Relaxed structures from a DFT study of a vacancy of S beside a vacancy of S in the same plane in free-standing monolayer 2H-MoS2

They can include metastable forms and reference structures, such as a clean host or a free molecule. Learned potentials proposed many of the starting structures, and made any amorphous part.

A slab (Mo36S70, charge -1, net moment 1 μB), relaxed in HSE06:
106
Lattice="18.902 0 0 -9.451 16.3696 0 0 0 19" pbc="T T F"
S -0.022 1.775 7.826
S -1.625 4.551 7.826
S 3.162 1.825 7.922
S 15.817 1.857 7.946
S 1.564 4.539 7.901
S -3.183 7.309 7.917
S 0.011 7.282 7.923
S -7.866 15.417 7.919
S 6.308 1.834 8.031
S 12.628 1.836 8.035
S 4.699 4.556 8.049
S 14.15 4.558 7.956
S 3.145 7.247 8.049
S 12.576 7.278 8.026
S -4.736 10.015 8.005
S -1.565 10.031 7.985
S 1.592 10.002 8.031
S 11.011 9.995 8.045
S -6.298 12.719 8.006
S -3.134 12.741 8.007
S 0.025 12.747 8.031
S 9.441 12.709 8.027
S 7.876 15.433 7.959
S -4.696 15.454 7.984
S -1.549 15.474 8.03
S 4.755 15.475 8.035
S 9.463 1.833 8.058
S 7.859 4.554 8.075
S 11.012 4.552 8.052
S 6.282 7.265 8.083
S 9.429 7.269 8.074
S 4.723 9.985 8.075
S 7.86 9.988 8.074
S 3.169 12.735 8.058
S 6.299 12.718 8.053
S 1.603 15.476 8.051
Mo 0.041 0.019 9.411
Mo 1.482 2.672 9.385
Mo -1.439 2.807 9.371
Mo -0.092 5.398 9.384
Mo -3.119 5.485 9.407
Mo 3.132 0.002 9.481
Mo 15.826 0.046 9.528
Mo 14.253 2.768 9.528
Mo -4.719 8.185 9.537
Mo -1.582 8.168 9.481
Mo -3.147 10.915 9.545
Mo -7.873 13.647 9.539
Mo -4.722 13.644 9.545
Mo 6.301 0.004 9.56
Mo 9.469 0.009 9.593
Mo 12.643 0.024 9.587
Mo 4.687 2.721 9.552
Mo 7.87 2.727 9.604
Mo 11.054 2.738 9.596
Mo 3.071 5.41 9.566
Mo 6.266 5.444 9.621
Mo 9.446 5.453 9.619
Mo 12.618 5.462 9.565
Mo 1.55 8.154 9.552
Mo 4.697 8.161 9.621
Mo 7.86 8.176 9.629
Mo 11.023 8.183 9.598
Mo -6.299 10.915 9.569
Mo 0.004 10.911 9.56
Mo 3.147 10.908 9.604
Mo 6.295 10.911 9.619
Mo 9.448 10.912 9.598
Mo -1.565 13.647 9.568
Mo 1.592 13.652 9.593
Mo 4.748 13.66 9.597
Mo 7.89 13.654 9.566
S 3.005 1.807 11.013
S 15.988 1.956 11.009
S 1.292 4.381 11.009
S -3.099 7.22 11.036
S -0.081 7.152 11.012
S -7.897 15.534 11.037
S 6.257 1.81 11.118
S 9.468 1.824 11.143
S 12.69 1.856 11.112
S 4.64 4.509 11.13
S 11.063 4.552 11.143
S 14.305 4.577 11.05
S 3.075 7.22 11.13
S 12.634 7.274 11.115
S -4.707 9.994 11.099
S -1.578 9.964 11.07
S 1.546 9.97 11.118
S 11.04 10.011 11.137
S -3.152 12.731 11.098
S 0.001 12.726 11.119
S 3.164 12.744 11.143
S -6.3 12.753 11.099
S 6.323 12.762 11.143
S 9.466 12.76 11.116
S -4.76 15.477 11.07
S -1.58 15.463 11.118
S 1.608 15.479 11.135
S 4.803 15.518 11.112
S 7.967 15.558 11.051
S 7.858 4.535 11.162
S 6.271 7.258 11.174
S 9.457 7.273 11.164
S 4.706 9.994 11.162
S 7.877 10.01 11.164

A slab (Mo36S70, charge -2, net moment 2 μB), relaxed in r2SCAN+rVV10:
106
Lattice="19.0338 0 0 -9.5169 16.4837 0 0 0 19" pbc="T T F"
S -0.022 1.799 7.822
S -1.624 4.574 7.822
S 1.613 4.593 7.849
S 3.189 1.826 7.914
S 14.242 4.575 7.949
S 0.004 7.341 7.914
S -3.195 7.359 7.916
S -7.912 15.529 7.916
S 7.912 15.539 7.949
S 6.356 1.838 8.026
S 12.712 1.839 8.038
S 15.927 1.868 7.955
S 4.751 4.584 8.028
S 3.175 7.315 8.028
S 12.668 7.324 8.022
S -4.765 10.083 8.006
S -1.578 10.097 7.988
S 1.598 10.078 8.025
S 11.091 10.065 8.043
S -6.339 12.808 8.007
S -3.157 12.828 8.014
S 0.02 12.835 8.036
S 9.505 12.802 8.022
S -4.732 15.561 7.988
S -1.563 15.576 8.037
S 4.778 15.582 8.038
S 9.528 1.838 8.06
S 7.921 4.579 8.069
S 11.089 4.575 8.051
S 6.332 7.317 8.073
S 9.499 7.317 8.069
S 4.755 10.063 8.069
S 7.915 10.06 8.069
S 3.184 12.825 8.06
S 6.336 12.809 8.051
S 1.607 15.579 8.056
Mo 0.01 0.008 9.402
Mo -1.446 2.827 9.396
Mo 1.489 2.766 9.353
Mo -0.031 5.399 9.353
Mo -3.159 5.497 9.402
Mo 3.15 0.001 9.49
Mo 15.925 0.045 9.538
Mo 4.724 2.74 9.543
Mo 14.347 2.778 9.538
Mo 3.111 5.458 9.545
Mo -4.749 8.237 9.541
Mo -1.595 8.22 9.49
Mo 1.564 8.213 9.543
Mo -7.93 13.745 9.541
Mo 6.343 0.001 9.571
Mo 9.53 0.004 9.607
Mo 12.722 0.018 9.601
Mo 7.924 2.741 9.61
Mo 11.128 2.75 9.607
Mo 6.316 5.481 9.616
Mo 9.515 5.486 9.623
Mo 12.707 5.49 9.569
Mo 4.734 8.222 9.616
Mo 7.918 8.233 9.629
Mo 11.103 8.237 9.601
Mo -6.341 10.99 9.576
Mo -3.167 10.988 9.558
Mo 0.001 10.985 9.571
Mo 3.165 10.984 9.61
Mo 6.338 10.989 9.623
Mo 9.514 10.989 9.601
Mo -4.756 13.739 9.558
Mo -1.579 13.739 9.584
Mo 1.598 13.744 9.607
Mo 4.774 13.754 9.607
Mo 7.937 13.752 9.569
S 3.004 1.849 10.999
S 16.102 1.969 11.035
S 1.329 4.429 11.037
S -3.123 7.249 11.041
S -0.068 7.17 10.999
S -7.971 15.647 11.041
S 6.293 1.825 11.131
S 12.774 1.862 11.132
S 4.675 4.542 11.127
S 14.403 4.596 11.069
S 3.1 7.27 11.127
S 12.725 7.319 11.125
S -1.587 10.026 11.089
S 1.556 10.03 11.131
S -4.74 10.058 11.115
S 11.116 10.079 11.148
S -6.348 12.842 11.115
S -3.177 12.817 11.122
S -0.002 12.81 11.141
S 9.53 12.853 11.125
S -4.799 15.589 11.089
S -1.595 15.569 11.141
S 4.829 15.624 11.132
S 8.011 15.668 11.069
S 9.529 1.834 11.162
S 7.912 4.565 11.172
S 11.141 4.58 11.158
S 6.315 7.308 11.178
S 9.524 7.322 11.174
S 4.739 10.062 11.172
S 7.932 10.079 11.174
S 3.182 12.828 11.162
S 6.365 12.851 11.158
S 1.612 15.582 11.159

A slab (Mo36S70, charge -2), relaxed in r2SCAN+rVV10:
106
Lattice="19.0338 0 0 -9.5169 16.4837 0 0 0 19" pbc="T T F"
S -0.029 1.846 7.842
S -1.587 4.544 7.843
S 1.654 4.617 7.825
S 3.181 1.839 7.92
S 15.888 1.845 7.923
S 0.012 7.327 7.92
S 6.355 1.835 8.02
S 9.523 1.834 8.049
S 12.695 1.832 8.025
S 4.777 4.589 8.011
S 14.272 4.58 7.972
S -3.182 7.301 7.962
S 3.193 7.335 8.011
S 12.685 7.319 8.042
S -4.763 10.066 8.031
S -1.586 10.073 8.004
S 1.595 10.078 8.019
S -6.351 12.818 8.031
S -3.172 12.819 8.028
S 0.005 12.823 8.034
S 3.179 12.822 8.049
S 9.511 12.818 8.042
S -7.956 15.569 7.962
S -4.757 15.565 8.004
S -1.58 15.569 8.035
S 1.591 15.569 8.042
S 4.763 15.571 8.025
S 7.932 15.561 7.972
S 7.939 4.581 8.059
S 11.107 4.578 8.051
S 6.352 7.328 8.061
S 9.518 7.324 8.071
S 4.766 10.076 8.059
S 7.931 10.073 8.071
S 11.1 10.07 8.06
S 6.347 12.822 8.051
Mo 1.511 2.829 9.341
Mo 0.035 5.386 9.341
Mo -1.569 2.755 9.413
Mo 3.133 0.021 9.509
Mo 15.899 0.037 9.535
Mo -0.044 0.08 9.453
Mo 4.732 2.749 9.536
Mo 14.328 2.758 9.535
Mo -3.124 5.414 9.453
Mo 3.146 5.478 9.527
Mo -1.586 8.194 9.509
Mo 1.576 8.216 9.536
Mo 6.334 0.004 9.573
Mo 9.52 -0.001 9.597
Mo 12.706 0.008 9.586
Mo 7.925 2.742 9.6
Mo 11.121 2.745 9.599
Mo 6.336 5.489 9.603
Mo 9.527 5.488 9.619
Mo 12.719 5.483 9.584
Mo -4.74 8.216 9.567
Mo 4.751 8.235 9.603
Mo 7.931 8.24 9.626
Mo 11.113 8.237 9.614
Mo -6.339 10.991 9.598
Mo -3.168 10.978 9.575
Mo 0 10.975 9.573
Mo 3.167 10.985 9.6
Mo 6.345 10.999 9.619
Mo 9.519 10.998 9.614
Mo -4.764 13.744 9.575
Mo -1.588 13.734 9.586
Mo 1.589 13.737 9.597
Mo -7.942 13.763 9.567
Mo 4.767 13.751 9.599
Mo 7.937 13.765 9.584
S 3.004 1.885 10.998
S -0.036 7.151 10.998
S 6.295 1.832 11.127
S 12.753 1.847 11.125
S 16.033 1.928 11.075
S 1.413 4.477 11.051
S 4.7 4.555 11.115
S 14.4 4.555 11.098
S -3.107 7.209 11.061
S 3.124 7.284 11.114
S 12.729 7.309 11.145
S -4.736 10.049 11.135
S -1.581 10.011 11.1
S 1.563 10.028 11.126
S -6.353 12.85 11.135
S -3.179 12.815 11.133
S -0.005 12.804 11.138
S 9.524 12.861 11.145
S -4.808 15.601 11.1
S -1.601 15.569 11.138
S 1.6 15.574 11.147
S 4.805 15.613 11.125
S -7.998 15.681 11.061
S 7.974 15.685 11.098
S 9.523 1.829 11.153
S 7.922 4.567 11.162
S 11.142 4.57 11.158
S 6.327 7.314 11.168
S 9.528 7.32 11.175
S 4.745 10.069 11.162
S 7.933 10.083 11.175
S 11.117 10.08 11.163
S 3.175 12.825 11.152
S 6.358 12.856 11.158

A slab (Mo36S70, charge -2), relaxed in r2SCAN+rVV10:
106
Lattice="19.0338 0 0 -9.5169 16.4837 0 0 0 19" pbc="T T F"
S -0.007 1.754 7.79
S -1.656 4.61 7.789
S 3.205 1.816 7.904
S 1.533 4.547 7.924
S -3.22 7.38 7.904
S 0.004 7.361 7.904
S -7.907 15.498 7.905
S 6.357 1.845 8.041
S 12.736 1.857 8.049
S 15.977 1.897 7.978
S 14.244 4.597 7.959
S 12.654 7.33 8.033
S -4.772 10.09 8.006
S -1.574 10.123 7.976
S 1.605 10.075 8.042
S -6.336 12.799 8.006
S -3.146 12.835 8.005
S 0.038 12.846 8.036
S 9.504 12.787 8.034
S 7.932 15.53 7.96
S -4.709 15.552 7.976
S -1.544 15.586 8.036
S 4.805 15.594 8.049
S 9.538 1.849 8.073
S 4.701 4.58 8.071
S 7.899 4.582 8.096
S 11.082 4.583 8.068
S 3.146 7.274 8.071
S 6.307 7.303 8.109
S 9.482 7.314 8.093
S 4.747 10.042 8.097
S 7.904 10.047 8.094
S 11.081 10.059 8.056
S 3.2 12.828 8.073
S 6.34 12.798 8.068
S 1.631 15.592 8.066
Mo 0.07 0.003 9.391
Mo 1.493 2.588 9.39
Mo -1.332 2.893 9.355
Mo -0.184 5.492 9.39
Mo -3.134 5.552 9.39
Mo 15.962 0.054 9.542
Mo 14.373 2.806 9.541
Mo -1.601 8.248 9.475
Mo -4.757 8.251 9.544
Mo -7.921 13.731 9.545
Mo -6.346 16.466 9.475
Mo 9.545 0.012 9.613
Mo 12.749 0.033 9.611
Mo 4.712 2.722 9.567
Mo 7.926 2.741 9.627
Mo 11.142 2.758 9.619
Mo 3.046 5.42 9.587
Mo 9.504 5.485 9.645
Mo 12.703 5.504 9.579
Mo 1.542 8.213 9.568
Mo 11.094 8.238 9.618
Mo -6.341 10.99 9.582
Mo -3.167 10.998 9.551
Mo 0.004 10.997 9.571
Mo 3.166 10.986 9.628
Mo 6.331 10.98 9.646
Mo 9.51 10.982 9.618
Mo -4.747 13.735 9.551
Mo -1.567 13.746 9.58
Mo 7.947 13.742 9.58
Mo 1.612 13.753 9.613
Mo 4.788 13.763 9.62
Mo -3.163 16.481 9.571
Mo 6.288 5.468 9.652
Mo 4.708 8.204 9.652
Mo 7.903 8.224 9.658
S 3.029 1.783 11.041
S 16.187 2.018 10.996
S 1.159 4.331 10.998
S -0.113 7.225 11.041
S -3.113 7.279 11.047
S -7.941 15.641 11.047
S 6.299 1.813 11.142
S 12.806 1.881 11.14
S 14.427 4.628 11.061
S 12.723 7.328 11.138
S -1.592 10.044 11.084
S 1.548 10.042 11.143
S -4.736 10.068 11.117
S -6.337 12.841 11.117
S -3.168 12.822 11.115
S 0.005 12.82 11.142
S 9.537 12.847 11.138
S -4.786 15.576 11.084
S -1.583 15.571 11.142
S 4.86 15.642 11.14
S 8.05 15.673 11.062
S 9.543 1.837 11.173
S 4.634 4.52 11.16
S 7.901 4.558 11.196
S 11.143 4.582 11.173
S 3.06 7.246 11.16
S 6.296 7.297 11.211
S 9.517 7.319 11.196
S 4.727 10.056 11.196
S 7.926 10.074 11.196
S 11.118 10.08 11.162
S 3.191 12.839 11.173
S 6.369 12.852 11.174
S 1.633 15.594 11.163

A slab (Mo36S70, charge -2, net moment 2 μB), relaxed in HSE06:
106
Lattice="18.902 0 0 -9.451 16.3696 0 0 0 19" pbc="T T F"
S -0.026 1.789 7.834
S -1.614 4.54 7.834
S 3.168 1.816 7.921
S 1.608 4.566 7.853
S -3.171 7.314 7.921
S 0.007 7.293 7.92
S -7.853 15.423 7.921
S 6.314 1.827 8.031
S 12.624 1.827 8.046
S 15.818 1.857 7.967
S 14.14 4.541 7.955
S 4.721 4.555 8.033
S 3.155 7.267 8.033
S 12.581 7.274 8.027
S -4.731 10.016 8.011
S -1.566 10.029 7.995
S 1.589 10.011 8.031
S 11.015 9.997 8.047
S -6.293 12.721 8.011
S -3.134 12.741 8.02
S 0.02 12.747 8.043
S 9.44 12.715 8.027
S 7.852 15.431 7.955
S -4.699 15.456 7.995
S -1.552 15.47 8.043
S 4.744 15.476 8.045
S 9.463 1.826 8.066
S 7.867 4.549 8.073
S 11.012 4.544 8.056
S 6.29 7.269 8.076
S 9.434 7.268 8.073
S 4.723 9.995 8.073
S 7.861 9.992 8.073
S 3.163 12.738 8.065
S 6.291 12.721 8.055
S 1.596 15.472 8.063
Mo 1.48 2.754 9.349
Mo -0.024 5.362 9.349
Mo 0.01 0.002 9.4
Mo -1.434 2.81 9.401
Mo -3.144 5.463 9.4
Mo 3.131 0.004 9.489
Mo 15.813 0.045 9.539
Mo 4.694 2.725 9.541
Mo 14.246 2.759 9.539
Mo 3.093 5.423 9.542
Mo -4.717 8.183 9.537
Mo -1.581 8.165 9.489
Mo 1.556 8.159 9.54
Mo -7.873 13.65 9.537
Mo 6.3 0.004 9.569
Mo 9.464 0.006 9.605
Mo 12.633 0.018 9.599
Mo 7.87 2.725 9.607
Mo 11.05 2.733 9.604
Mo 6.276 5.447 9.613
Mo 9.449 5.451 9.619
Mo 12.617 5.454 9.566
Mo 4.704 8.168 9.612
Mo 7.865 8.178 9.625
Mo 11.026 8.182 9.597
Mo -6.296 10.915 9.573
Mo -3.145 10.914 9.555
Mo 0.003 10.911 9.569
Mo 3.145 10.909 9.606
Mo 6.295 10.914 9.618
Mo 9.449 10.914 9.597
Mo -4.722 13.646 9.555
Mo -1.568 13.646 9.582
Mo 1.587 13.65 9.605
Mo 4.742 13.659 9.604
Mo 7.882 13.656 9.566
S 2.985 1.842 10.988
S 15.984 1.953 11.028
S 1.33 4.406 11.027
S -0.063 7.12 10.988
S -3.103 7.204 11.031
S -7.914 15.537 11.031
S 6.251 1.815 11.12
S 12.683 1.851 11.123
S 4.647 4.514 11.116
S 11.063 4.551 11.146
S 14.298 4.567 11.061
S 3.082 7.224 11.116
S 12.637 7.271 11.113
S -4.708 9.99 11.103
S -1.575 9.958 11.079
S 1.547 9.962 11.12
S 11.04 10.011 11.136
S -3.155 12.729 11.111
S -0.002 12.722 11.131
S -6.304 12.754 11.103
S 6.322 12.761 11.146
S 9.465 12.764 11.113
S -4.765 15.483 11.079
S -1.584 15.463 11.131
S 1.6 15.475 11.149
S 4.794 15.514 11.123
S 7.954 15.555 11.061
S 9.463 1.824 11.151
S 7.859 4.537 11.16
S 6.274 7.26 11.166
S 9.459 7.274 11.161
S 4.708 9.994 11.16
S 7.878 10.011 11.161
S 3.161 12.74 11.151

A slab (Mo36S70, charge -2), relaxed in HSE06:
106
Lattice="18.902 0 0 -9.451 16.3696 0 0 0 19" pbc="T T F"
S -0.033 1.84 7.849
S -1.573 4.509 7.849
S 1.65 4.59 7.828
S 3.16 1.829 7.926
S 15.774 1.832 7.924
S 0.014 7.278 7.926
S 6.312 1.823 8.027
S 12.602 1.819 8.031
S 4.748 4.561 8.019
S 14.174 4.552 7.981
S -3.162 7.247 7.972
S 3.174 7.287 8.019
S -4.732 9.997 8.042
S -1.577 10.004 8.013
S 1.585 10.01 8.027
S -6.31 12.73 8.042
S -3.152 12.731 8.037
S 0.003 12.734 8.043
S -7.907 15.465 7.973
S -4.726 15.458 8.013
S -1.571 15.461 8.043
S 1.576 15.461 8.05
S 4.727 15.461 8.031
S 7.879 15.456 7.982
S 9.455 1.823 8.057
S 11.03 4.549 8.062
S 7.886 4.552 8.069
S 6.311 7.281 8.072
S 9.452 7.275 8.083
S 12.595 7.27 8.053
S 4.735 10.009 8.069
S 7.876 10.005 8.083
S 11.022 10.001 8.072
S 3.156 12.733 8.058
S 6.305 12.734 8.062
S 9.444 12.73 8.054
Mo 1.503 2.817 9.336
Mo 0.041 5.348 9.336
Mo -1.572 2.73 9.41
Mo 3.108 0.023 9.508
Mo 15.784 0.037 9.532
Mo -0.047 0.087 9.454
Mo 4.701 2.733 9.535
Mo 14.224 2.738 9.532
Mo -3.1 5.373 9.454
Mo 3.127 5.443 9.527
Mo -1.576 8.136 9.508
Mo 1.567 8.16 9.535
Mo 6.288 0.006 9.573
Mo 9.452 0 9.597
Mo 12.615 0.008 9.584
Mo 7.87 2.725 9.601
Mo 11.042 2.727 9.599
Mo 12.632 5.446 9.587
Mo 6.294 5.454 9.604
Mo 9.462 5.452 9.622
Mo -4.708 8.159 9.569
Mo 4.72 8.18 9.604
Mo 7.877 8.185 9.63
Mo 11.036 8.181 9.619
Mo -6.296 10.916 9.601
Mo -3.147 10.902 9.576
Mo -0.001 10.899 9.573
Mo 3.145 10.909 9.601
Mo 6.302 10.925 9.622
Mo 9.453 10.923 9.619
Mo -4.733 13.65 9.576
Mo -1.579 13.639 9.587
Mo 1.576 13.642 9.597
Mo -7.89 13.669 9.57
Mo 4.733 13.656 9.599
Mo 7.882 13.673 9.587
S 2.982 1.878 10.986
S 1.413 4.453 11.041
S -0.033 7.099 10.985
S 6.25 1.821 11.118
S 9.456 1.817 11.145
S 12.663 1.834 11.115
S 15.909 1.91 11.069
S 4.669 4.525 11.106
S 14.302 4.52 11.09
S -3.084 7.158 11.053
S 3.103 7.237 11.106
S 12.642 7.259 11.141
S -1.571 9.94 11.092
S -4.703 9.98 11.129
S 1.552 9.958 11.118
S -3.159 12.727 11.125
S -0.007 12.715 11.13
S 3.151 12.737 11.144
S -6.31 12.763 11.129
S 9.457 12.775 11.141
S -4.778 15.496 11.092
S -1.593 15.462 11.13
S 1.587 15.467 11.138
S 4.769 15.506 11.115
S -7.945 15.577 11.054
S 7.916 15.583 11.09
S 7.867 4.536 11.156
S 11.066 4.538 11.152
S 6.283 7.265 11.162
S 9.462 7.271 11.172
S 4.712 10.001 11.156
S 7.878 10.016 11.172
S 11.04 10.012 11.16
S 6.313 12.771 11.152

A slab (Mo36S70, charge +2), relaxed in r2SCAN+rVV10:
106
Lattice="19.0338 0 0 -9.5169 16.4837 0 0 0 19" pbc="T T F"
S -0.025 1.802 7.825
S -1.624 4.572 7.825
S 3.176 1.846 7.915
S 15.907 1.857 7.906
S 1.584 4.577 7.888
S -3.204 7.317 7.937
S 0.014 7.321 7.915
S -7.955 15.546 7.938
S 6.347 1.849 8.017
S 9.528 1.848 8.037
S 12.715 1.85 8.019
S 4.739 4.594 8.039
S 11.1 4.59 8.046
S 14.273 4.602 7.96
S 3.176 7.301 8.039
S 12.669 7.325 8.028
S -4.772 10.07 8.007
S -1.583 10.081 7.979
S 1.602 10.066 8.018
S 11.087 10.064 8.044
S -6.355 12.81 8.008
S -3.169 12.822 7.996
S 0.018 12.828 8.009
S 3.193 12.822 8.038
S 6.353 12.813 8.048
S 9.506 12.804 8.029
S -4.75 15.566 7.978
S -1.571 15.579 8.009
S 1.61 15.581 8.025
S 4.788 15.58 8.02
S 7.95 15.554 7.961
S 7.92 4.59 8.061
S 6.335 7.321 8.072
S 9.502 7.325 8.068
S 4.763 10.058 8.062
S 7.922 10.061 8.068
Mo 1.496 2.711 9.388
Mo -1.51 2.791 9.363
Mo -0.076 5.434 9.388
Mo 3.14 0.015 9.485
Mo 6.338 0.003 9.548
Mo 0.012 0.055 9.452
Mo 15.927 0.051 9.524
Mo 4.72 2.74 9.55
Mo 14.353 2.778 9.523
Mo -3.119 5.478 9.452
Mo -1.589 8.206 9.486
Mo -3.17 10.983 9.543
Mo 0 10.981 9.549
Mo -4.762 13.741 9.543
Mo 9.53 0.006 9.573
Mo 12.726 0.021 9.57
Mo 7.927 2.746 9.592
Mo 11.129 2.755 9.587
Mo 3.102 5.454 9.571
Mo 6.318 5.485 9.617
Mo 9.516 5.492 9.616
Mo 12.715 5.494 9.578
Mo -4.752 8.232 9.553
Mo 1.561 8.212 9.55
Mo 4.736 8.223 9.617
Mo 7.92 8.235 9.629
Mo 11.105 8.239 9.605
Mo -6.346 10.989 9.574
Mo 3.17 10.986 9.593
Mo 6.342 10.99 9.617
Mo 9.515 10.992 9.606
Mo -7.936 13.748 9.553
Mo -1.582 13.739 9.552
Mo 1.598 13.744 9.574
Mo 4.778 13.755 9.588
Mo 7.944 13.759 9.579
S 3.03 1.834 11.019
S 16.078 1.957 11.014
S 1.308 4.418 11.004
S -0.068 7.201 11.019
S -3.116 7.255 11.043
S -7.963 15.653 11.043
S 6.307 1.819 11.113
S 9.532 1.828 11.135
S 12.769 1.859 11.108
S 4.685 4.543 11.124
S 11.138 4.574 11.144
S 14.401 4.584 11.065
S 3.105 7.28 11.124
S 12.72 7.322 11.131
S -1.587 10.03 11.077
S 1.556 10.046 11.113
S -4.738 10.065 11.108
S 11.117 10.081 11.149
S -6.341 12.843 11.108
S -3.173 12.82 11.098
S -0.004 12.815 11.11
S 3.176 12.835 11.136
S 9.529 12.85 11.132
S 6.358 12.853 11.145
S -4.796 15.589 11.077
S -1.593 15.567 11.109
S 1.61 15.582 11.124
S 4.822 15.623 11.108
S 7.998 15.674 11.066
S 7.919 4.562 11.16
S 6.32 7.311 11.175
S 9.523 7.321 11.169
S 4.738 10.07 11.161
S 7.93 10.081 11.17

A slab (Mo36S70, charge +2), relaxed in rev-vdW-DF2:
106
Lattice="19.0201 0 0 -9.5101 16.4719 0 0 0 19" pbc="T T F"
S -0.023 1.799 7.81
S -1.623 4.572 7.813
S 3.175 1.846 7.903
S 15.895 1.856 7.893
S 1.587 4.576 7.877
S 14.262 4.6 7.949
S -3.203 7.313 7.927
S 0.016 7.317 7.903
S -7.949 15.533 7.926
S 7.945 15.542 7.949
S 6.341 1.849 8.007
S 9.521 1.848 8.027
S 12.706 1.851 8.008
S 4.736 4.592 8.029
S 11.091 4.588 8.036
S 3.174 7.295 8.03
S 12.659 7.32 8.017
S -4.77 10.063 7.996
S -1.582 10.073 7.968
S 1.602 10.058 8.007
S 11.078 10.056 8.032
S -6.351 12.801 7.996
S -3.167 12.813 7.984
S 0.018 12.818 7.997
S 3.191 12.812 8.026
S 6.349 12.802 8.036
S 9.499 12.794 8.016
S -4.748 15.555 7.967
S -1.57 15.569 7.997
S 1.609 15.571 8.014
S 4.785 15.568 8.007
S 7.914 4.588 8.051
S 6.331 7.315 8.061
S 9.494 7.32 8.057
S 4.76 10.05 8.051
S 7.916 10.053 8.057
Mo 1.497 2.709 9.388
Mo -1.511 2.787 9.36
Mo -0.074 5.433 9.389
Mo 3.137 0.016 9.486
Mo 6.333 0.003 9.549
Mo 0.012 0.054 9.454
Mo 15.916 0.051 9.524
Mo 14.343 2.777 9.525
Mo -3.118 5.476 9.454
Mo -1.588 8.199 9.487
Mo -3.167 10.975 9.543
Mo -0.001 10.974 9.549
Mo -4.759 13.733 9.543
Mo 9.523 0.006 9.574
Mo 12.717 0.021 9.57
Mo 4.717 2.738 9.553
Mo 7.921 2.745 9.594
Mo 11.121 2.753 9.588
Mo 3.1 5.449 9.576
Mo 6.314 5.481 9.62
Mo 9.509 5.489 9.617
Mo 12.705 5.489 9.58
Mo -4.748 8.228 9.554
Mo 1.559 8.207 9.553
Mo 4.733 8.218 9.62
Mo 7.914 8.229 9.631
Mo 11.097 8.233 9.606
Mo 3.168 10.977 9.594
Mo 6.338 10.982 9.617
Mo 9.508 10.985 9.606
Mo 12.678 10.98 9.575
Mo -7.929 13.737 9.554
Mo -1.581 13.729 9.551
Mo 1.597 13.734 9.573
Mo 4.775 13.745 9.587
Mo 7.937 13.749 9.579
S 3.028 1.833 11.034
S 16.067 1.955 11.026
S 1.306 4.414 11.017
S -0.067 7.196 11.034
S 6.302 1.816 11.127
S 9.525 1.826 11.149
S 12.76 1.858 11.121
S 4.683 4.539 11.139
S 14.389 4.581 11.08
S -3.115 7.251 11.058
S 3.103 7.277 11.138
S 12.711 7.317 11.145
S -1.586 10.022 11.09
S 1.554 10.041 11.127
S -4.734 10.059 11.122
S -6.336 12.833 11.121
S -3.171 12.811 11.111
S -0.004 12.806 11.122
S 3.174 12.826 11.149
S 9.523 12.84 11.144
S -7.958 15.641 11.057
S -4.794 15.578 11.091
S -1.592 15.556 11.122
S 1.609 15.571 11.136
S 4.819 15.612 11.121
S 7.992 15.662 11.079
S 7.913 4.559 11.175
S 11.13 4.571 11.158
S 6.316 7.307 11.19
S 9.517 7.317 11.183
S 4.735 10.064 11.174
S 7.925 10.075 11.182
S 11.109 10.074 11.162
S 6.353 12.844 11.157

A slab (Mo36S70, charge +1, net moment 1 μB), relaxed in rev-vdW-DF2:
106
Lattice="19.0201 0 0 -9.5101 16.4719 0 0 0 19" pbc="T T F"
S -0.022 1.8 7.814
S -1.622 4.572 7.815
S 3.175 1.846 7.907
S 15.894 1.855 7.895
S 1.585 4.575 7.882
S 14.263 4.6 7.948
S -3.201 7.314 7.926
S 0.015 7.317 7.907
S -7.947 15.533 7.926
S 7.945 15.542 7.948
S 6.343 1.847 8.006
S 9.52 1.846 8.025
S 12.703 1.848 8.005
S 4.737 4.59 8.025
S 7.915 4.586 8.046
S 11.091 4.586 8.031
S 3.174 7.298 8.025
S 12.661 7.321 8.014
S -4.768 10.064 7.995
S -1.582 10.076 7.969
S 1.601 10.06 8.006
S 4.759 10.052 8.046
S 11.08 10.058 8.028
S -6.348 12.801 7.995
S -3.166 12.814 7.987
S 0.018 12.819 8
S 3.189 12.812 8.025
S 6.347 12.803 8.031
S 9.5 12.795 8.013
S -4.745 15.555 7.969
S -1.57 15.568 8
S 1.607 15.57 8.015
S 4.782 15.567 8.005
S 6.331 7.315 8.055
S 9.495 7.319 8.051
S 7.916 10.054 8.051
Mo 1.496 2.709 9.393
Mo -1.511 2.787 9.361
Mo -0.075 5.432 9.393
Mo 3.137 0.016 9.489
Mo 15.916 0.05 9.522
Mo 0.013 0.054 9.452
Mo 14.341 2.777 9.522
Mo -3.117 5.475 9.452
Mo -1.588 8.2 9.489
Mo -3.168 10.975 9.547
Mo -4.759 13.731 9.547
Mo 6.333 0.005 9.553
Mo 9.523 0.007 9.577
Mo 12.717 0.021 9.571
Mo 4.718 2.74 9.552
Mo 7.921 2.746 9.594
Mo 11.121 2.754 9.587
Mo 3.103 5.452 9.571
Mo 6.315 5.482 9.615
Mo 9.51 5.489 9.613
Mo 12.704 5.491 9.576
Mo -4.748 8.226 9.553
Mo 1.562 8.207 9.552
Mo 4.735 8.218 9.614
Mo 7.915 8.23 9.625
Mo 11.096 8.233 9.602
Mo -6.341 10.981 9.575
Mo 0.001 10.973 9.553
Mo 3.168 10.977 9.593
Mo 6.338 10.982 9.613
Mo 9.508 10.983 9.602
Mo -7.93 13.737 9.553
Mo -1.581 13.729 9.558
Mo 1.598 13.734 9.577
Mo 4.775 13.745 9.587
Mo 7.938 13.747 9.575
S 3.03 1.835 11.037
S 16.063 1.953 11.028
S 1.318 4.422 11.023
S -0.065 7.198 11.037
S 6.303 1.821 11.13
S 12.76 1.86 11.121
S 4.686 4.543 11.141
S 14.387 4.582 11.081
S -3.116 7.251 11.061
S 3.107 7.277 11.141
S 12.709 7.317 11.144
S -1.586 10.021 11.093
S 1.558 10.038 11.13
S -4.737 10.056 11.124
S -6.339 12.832 11.124
S -3.172 12.811 11.115
S -0.002 12.805 11.127
S 9.521 12.838 11.144
S -7.959 15.639 11.061
S -4.795 15.579 11.093
S -1.591 15.558 11.127
S 1.611 15.572 11.139
S 4.821 15.611 11.121
S 7.992 15.659 11.08
S 9.525 1.83 11.151
S 7.914 4.562 11.173
S 11.129 4.573 11.158
S 6.317 7.308 11.186
S 9.516 7.317 11.181
S 4.738 10.063 11.173
S 7.925 10.073 11.18
S 11.108 10.073 11.161
S 3.177 12.825 11.15
S 6.355 12.842 11.158
